Relaxed structures from a DFT study of atomic I adsorbed on Si-terminated NiSi2(111)

They can include metastable forms and reference structures, such as a clean host or a free molecule. Learned potentials proposed many of the starting structures, and made any amorphous part.

A slab (INi36Si72), relaxed in rev-vdW-DF2 with the first 54 atoms held:
109
Lattice="11.5344 0 0 -5.7672 9.9891 0 0 0 27.5" pbc="T T F"
Si 0 2.22 6
Si 3.845 2.22 6
Si 7.69 2.22 6
Si -1.922 5.55 6
Si 1.922 5.55 6
Si 5.767 5.55 6
Si -3.845 8.879 6
Si 0 8.879 6
Si 3.845 8.879 6
Ni 1.922 1.11 6.785
Ni 5.767 1.11 6.785
Ni 9.612 1.11 6.785
Ni 0 4.44 6.785
Ni 3.845 4.44 6.785
Ni 7.69 4.44 6.785
Ni -1.922 7.769 6.785
Ni 1.922 7.769 6.785
Ni 5.767 7.769 6.785
Si 0 0 7.57
Si 3.845 0 7.57
Si 7.69 0 7.57
Si -1.922 3.33 7.57
Si 1.922 3.33 7.57
Si 5.767 3.33 7.57
Si -3.845 6.659 7.57
Si 0 6.659 7.57
Si 3.845 6.659 7.57
Si 1.922 1.11 9.139
Si 5.767 1.11 9.139
Si 9.612 1.11 9.139
Si 0 4.44 9.139
Si 3.845 4.44 9.139
Si 7.69 4.44 9.139
Si -1.922 7.769 9.139
Si 1.922 7.769 9.139
Si 5.767 7.769 9.139
Ni 0 0 9.924
Ni 3.845 0 9.924
Ni 7.69 0 9.924
Ni -1.922 3.33 9.924
Ni 1.922 3.33 9.924
Ni 5.767 3.33 9.924
Ni -3.845 6.659 9.924
Ni 0 6.659 9.924
Ni 3.845 6.659 9.924
Si 0 2.22 10.709
Si 3.845 2.22 10.709
Si 7.69 2.22 10.709
Si -1.922 5.55 10.709
Si 1.922 5.55 10.709
Si 5.767 5.55 10.709
Si -3.845 8.879 10.709
Si 0 8.879 10.709
Si 3.845 8.879 10.709
Si -1.889 3.31 12.265
Si 1.957 3.311 12.273
Si 5.8 3.31 12.273
Si -3.811 6.641 12.273
Si 0.035 6.64 12.273
Si 3.879 6.64 12.276
Si -5.734 9.968 12.273
Si -1.889 9.969 12.277
Si 1.956 9.969 12.273
Ni 0.033 2.201 13.057
Ni 3.881 2.2 13.064
Ni 7.73 2.201 13.058
Ni -1.886 5.524 13.058
Ni 1.956 5.528 13.063
Ni 5.806 5.527 13.063
Ni -3.81 8.858 13.064
Ni 0.038 8.857 13.063
Ni 3.881 8.861 13.063
Si 1.96 1.088 13.841
Si 5.807 1.087 13.842
Si -1.883 7.746 13.842
Si 9.651 1.089 13.854
Si 0.037 4.416 13.854
Si 3.884 4.419 13.855
Si 7.73 4.416 13.854
Si 1.963 7.746 13.854
Si 5.804 7.746 13.855
Si 0.057 2.187 15.436
Si 7.744 2.186 15.436
Si -1.866 5.519 15.436
Si 1.974 5.512 15.446
Si 5.83 5.513 15.447
Si 3.903 8.853 15.446
Si 3.902 2.198 15.459
Si -3.797 8.841 15.459
Si 0.069 8.839 15.457
Ni 1.975 1.08 16.129
Ni 5.828 1.077 16.131
Ni -1.864 7.733 16.131
Ni 9.669 1.08 16.163
Ni 0.054 4.405 16.163
Ni 3.903 4.414 16.163
Ni 7.75 4.405 16.163
Ni 1.989 7.731 16.161
Ni 5.818 7.732 16.163
Si -1.866 3.297 16.864
Si 1.978 3.288 16.896
Si 5.824 3.286 16.896
Si -3.779 6.632 16.896
Si 0.049 6.632 16.895
Si 3.902 6.627 16.871
Si -5.703 9.961 16.896
Si -1.865 9.956 16.912
Si 1.971 9.961 16.895
I -1.888 9.969 19.419

A slab (INi36Si72), relaxed in rev-vdW-DF2 with the first 54 atoms held:
109
Lattice="11.5344 0 0 -5.7672 9.9891 0 0 0 27.5" pbc="T T F"
Si 0 2.22 6
Si 3.845 2.22 6
Si 7.69 2.22 6
Si -1.922 5.55 6
Si 1.922 5.55 6
Si 5.767 5.55 6
Si -3.845 8.879 6
Si 0 8.879 6
Si 3.845 8.879 6
Ni 1.922 1.11 6.785
Ni 5.767 1.11 6.785
Ni 9.612 1.11 6.785
Ni 0 4.44 6.785
Ni 3.845 4.44 6.785
Ni 7.69 4.44 6.785
Ni -1.922 7.769 6.785
Ni 1.922 7.769 6.785
Ni 5.767 7.769 6.785
Si 0 0 7.57
Si 3.845 0 7.57
Si 7.69 0 7.57
Si -1.922 3.33 7.57
Si 1.922 3.33 7.57
Si 5.767 3.33 7.57
Si -3.845 6.659 7.57
Si 0 6.659 7.57
Si 3.845 6.659 7.57
Si 1.922 1.11 9.139
Si 5.767 1.11 9.139
Si 9.612 1.11 9.139
Si 0 4.44 9.139
Si 3.845 4.44 9.139
Si 7.69 4.44 9.139
Si -1.922 7.769 9.139
Si 1.922 7.769 9.139
Si 5.767 7.769 9.139
Ni 0 0 9.924
Ni 3.845 0 9.924
Ni 7.69 0 9.924
Ni -1.922 3.33 9.924
Ni 1.922 3.33 9.924
Ni 5.767 3.33 9.924
Ni -3.845 6.659 9.924
Ni 0 6.659 9.924
Ni 3.845 6.659 9.924
Si 0 2.22 10.709
Si 3.845 2.22 10.709
Si 7.69 2.22 10.709
Si -1.922 5.55 10.709
Si 1.922 5.55 10.709
Si 5.767 5.55 10.709
Si -3.845 8.879 10.709
Si 0 8.879 10.709
Si 3.845 8.879 10.709
Si -1.891 3.311 12.273
Si 1.955 3.311 12.265
Si 5.8 3.312 12.273
Si -3.812 6.64 12.276
Si 0.032 6.641 12.273
Si 3.879 6.64 12.273
Si -5.734 9.969 12.273
Si -1.89 9.969 12.273
Si 1.955 9.97 12.277
Ni 0.038 2.201 13.058
Ni 3.876 2.201 13.057
Ni 7.724 2.201 13.065
Ni -1.885 5.527 13.062
Ni 1.957 5.525 13.058
Ni 5.8 5.527 13.064
Ni -3.81 8.861 13.064
Ni 0.033 8.858 13.065
Ni 3.881 8.858 13.062
Si 5.803 1.089 13.843
Si 9.65 1.088 13.842
Si 1.96 7.747 13.842
Si 1.959 1.09 13.854
Si 0.038 4.417 13.853
Si 3.88 4.417 13.854
Si 7.727 4.42 13.855
Si -1.887 7.746 13.855
Si 5.805 7.747 13.853
Si 0.051 2.188 15.436
Si 3.9 2.187 15.438
Si -1.864 5.515 15.445
Si 1.976 5.52 15.436
Si 5.815 5.513 15.447
Si -3.79 8.855 15.447
Si 7.744 2.198 15.46
Si 0.045 8.842 15.46
Si 3.911 8.84 15.457
Ni 5.819 1.079 16.134
Ni 9.67 1.079 16.13
Ni 1.979 7.733 16.13
Ni 1.975 1.082 16.163
Ni 0.056 4.407 16.163
Ni 3.895 4.406 16.163
Ni 7.744 4.415 16.163
Ni -1.874 7.733 16.163
Ni 5.831 7.732 16.161
Si -1.87 3.288 16.894
Si 1.976 3.299 16.863
Si 5.82 3.29 16.897
Si -3.79 6.628 16.871
Si 0.062 6.635 16.894
Si 3.89 6.632 16.897
Si -5.722 9.962 16.896
Si -1.863 9.963 16.897
Si 1.981 9.954 16.915
I 1.963 9.956 19.421
